Relaxed structures: I4/mmm WSi2(001) on R-3m LiPb(10-11)

5 cells of WSi2(001) on 4 of LiPb(10-11), with [2-10] along [1-10-1]; the film is strained by −1.6% and −1.8% in the plane and +0.8% along its normal. The learned potential PET-MAD placed the film on the substrate, for up to three pairs of terminations. DFT then relaxed up to 6 Å on each side of the interface, with the rest of the substrate held and the rest of the film rigid, and the same atoms of each slab alone.

The interface (16 Li, 16 Pb, 30 Si and 15 W atoms), relaxed in r2SCAN+rVV10:
77
Lattice="7.0423 0 0 0.019 7.0423 0 0 0 38.4" pbc="T T F"
Pb 1.78 1.781 7.058
Pb 5.301 1.781 7.058
Pb 1.789 5.302 7.058
Pb 5.31 5.302 7.058
Li 0.019 0.022 8.801
Li 3.541 0.022 8.801
Li 0.029 3.543 8.801
Li 3.55 3.543 8.801
Pb 1.784 1.782 10.408
Pb 5.306 1.782 10.408
Pb 1.794 5.303 10.408
Pb 5.315 5.303 10.408
Li 0.019 0.019 12.154
Li 3.54 0.019 12.154
Li 0.029 3.54 12.154
Li 3.55 3.54 12.154
Pb 1.78 1.775 13.915
Pb 5.301 1.775 13.915
Pb 1.789 5.296 13.915
Pb 5.31 5.296 13.915
Li 3.526 0.061 15.786
Li 6.989 0.063 15.791
Li 7.049 3.524 15.754
Li 3.555 3.583 15.751
Pb 1.747 1.893 17.513
Pb 5.347 5.296 17.524
Pb 1.739 5.409 17.628
Pb 5.218 1.834 17.713
Li 0.413 3.429 19.434
Li 6.731 6.791 19.448
Li 2.886 0.464 19.521
Li 3.705 4.392 19.54
Si 1.711 5.591 21.135
Si 0.455 1.416 21.207
Si 3 2.674 21.21
Si 5.884 4.36 21.192
Si 4.64 6.91 21.215
W 5.246 2.092 22.548
W 0.983 3.515 22.513
W 3.811 4.873 22.527
W 6.699 6.344 22.533
W 2.454 0.632 22.55
Si 0.322 1.39 23.795
Si 3.126 2.777 23.788
Si 5.944 4.207 23.789
Si 1.729 5.594 23.799
Si 4.569 7.009 23.795
Si 2.426 0.674 25.126
Si 5.244 2.085 25.11
Si 1.021 3.493 25.123
Si 3.843 4.899 25.124
Si 6.667 6.311 25.127
W 0.314 1.38 26.431
W 3.135 2.789 26.431
W 5.955 4.197 26.431
W 1.734 5.606 26.431
W 4.554 7.014 26.431
Si 2.425 0.674 27.736
Si 5.245 2.083 27.736
Si 1.024 3.491 27.736
Si 3.844 4.899 27.736
Si 6.665 6.308 27.736
Si 0.316 1.378 29.052
Si 3.137 2.786 29.052
Si 5.957 4.195 29.052
Si 1.736 5.603 29.052
Si 4.556 7.012 29.052
W 2.426 0.675 30.3
W 5.247 2.084 30.3
W 1.025 3.492 30.3
W 3.846 4.901 30.3
W 6.666 6.309 30.3
Si 0.318 1.379 31.624
Si 3.138 2.788 31.624
Si 5.959 4.196 31.624
Si 1.737 5.605 31.624
Si 4.558 7.013 31.624

The strained slab of I4/mmm WSi2(001) alone (30 Si and 15 W atoms), relaxed in r2SCAN+rVV10:
45
Lattice="7.0423 0 0 0.019 7.0423 0 0 0 24" pbc="T T F"
Si 4.503 0.005 6.847
Si 0.281 1.414 6.847
Si 3.102 2.822 6.847
Si 5.923 4.231 6.847
Si 1.701 5.639 6.847
W 2.392 0.71 8.095
W 5.213 2.118 8.095
W 0.991 3.526 8.095
W 3.812 4.935 8.095
W 6.633 6.343 8.095
Si 4.503 0.005 9.386
Si 0.281 1.414 9.385
Si 3.102 2.822 9.385
Si 5.923 4.231 9.385
Si 1.701 5.639 9.385
Si 2.391 0.71 10.704
Si 5.212 2.119 10.704
Si 0.991 3.527 10.704
Si 3.811 4.935 10.704
Si 6.632 6.344 10.704
W 4.502 0.006 12
W 0.281 1.415 12
W 3.101 2.823 12
W 5.922 4.231 12
W 1.7 5.64 12
Si 2.391 0.709 13.305
Si 5.212 2.117 13.305
Si 0.991 3.525 13.305
Si 3.811 4.934 13.305
Si 6.632 6.342 13.305
Si 4.504 0.004 14.62
Si 0.282 1.412 14.62
Si 3.103 2.821 14.62
Si 5.924 4.229 14.62
Si 1.702 5.638 14.62
W 2.393 0.71 15.868
W 5.213 2.118 15.868
W 0.992 3.526 15.868
W 3.813 4.935 15.868
W 6.633 6.343 15.868
Si 4.506 0.005 17.192
Si 0.284 1.414 17.192
Si 3.105 2.822 17.192
Si 5.926 4.231 17.192
Si 1.704 5.639 17.192

The interface (16 Li, 16 Pb, 30 Si and 15 W atoms), relaxed in r2SCAN+rVV10:
77
Lattice="7.0423 0 0 0.019 7.0423 0 0 0 38.4" pbc="T T F"
Li 0.028 0.03 6.733
Li 3.549 0.03 6.733
Li 0.037 3.551 6.733
Li 3.558 3.551 6.733
Pb 1.792 1.791 8.213
Pb 5.313 1.791 8.213
Pb 1.802 5.312 8.213
Pb 5.323 5.312 8.213
Li 0.03 0.029 9.956
Li 3.552 0.029 9.956
Li 0.04 3.55 9.956
Li 3.561 3.55 9.956
Pb 1.789 1.784 11.683
Pb 5.31 1.784 11.683
Pb 1.799 5.305 11.683
Pb 5.32 5.305 11.683
Li 0.019 0.019 13.444
Li 3.54 0.019 13.444
Li 0.029 3.54 13.444
Li 3.55 3.54 13.444
Pb 1.787 1.784 15.212
Pb 5.31 1.781 15.287
Pb 1.795 5.305 15.287
Pb 5.321 5.308 15.315
Li 0.075 0.04 17.031
Li 3.529 0.075 17.027
Li 0.043 3.497 17.026
Li 3.509 3.537 17.016
Pb 1.8 1.798 18.855
Pb 5.311 1.798 19.042
Pb 1.806 5.306 19.043
Pb 5.327 5.322 19.46
Si 5.998 0.441 21.546
Si 4.653 3.179 21.547
Si 0.443 4.654 21.546
Si 3.185 6.006 21.547
Si 1.802 1.809 21.551
W 5.335 5.33 22.773
W 3.907 1.092 22.85
W 6.743 2.527 22.853
W 2.527 3.914 22.851
W 1.1 6.747 22.851
Si 6.022 0.4 24.12
Si 1.804 1.809 24.128
Si 4.628 3.219 24.12
Si 0.402 4.63 24.12
Si 3.225 6.031 24.12
Si 3.916 1.107 25.442
Si 6.736 2.512 25.442
Si 2.513 3.923 25.442
Si 5.335 5.331 25.442
Si 1.115 6.739 25.442
W 6.026 0.401 26.738
W 1.805 1.81 26.738
W 4.625 3.218 26.738
W 0.404 4.627 26.738
W 3.225 6.035 26.738
Si 3.916 1.104 28.043
Si 6.736 2.512 28.043
Si 2.515 3.921 28.043
Si 5.335 5.329 28.043
Si 1.114 6.738 28.043
Si 6.028 0.399 29.358
Si 1.807 1.808 29.358
Si 4.628 3.216 29.358
Si 0.406 4.625 29.358
Si 3.227 6.033 29.358
W 3.917 1.105 30.606
W 6.738 2.513 30.606
W 2.516 3.922 30.606
W 5.337 5.33 30.606
W 1.115 6.739 30.606
Si 6.03 0.401 31.93
Si 1.809 1.809 31.93
Si 4.629 3.218 31.93
Si 0.408 4.626 31.93
Si 3.228 6.035 31.93
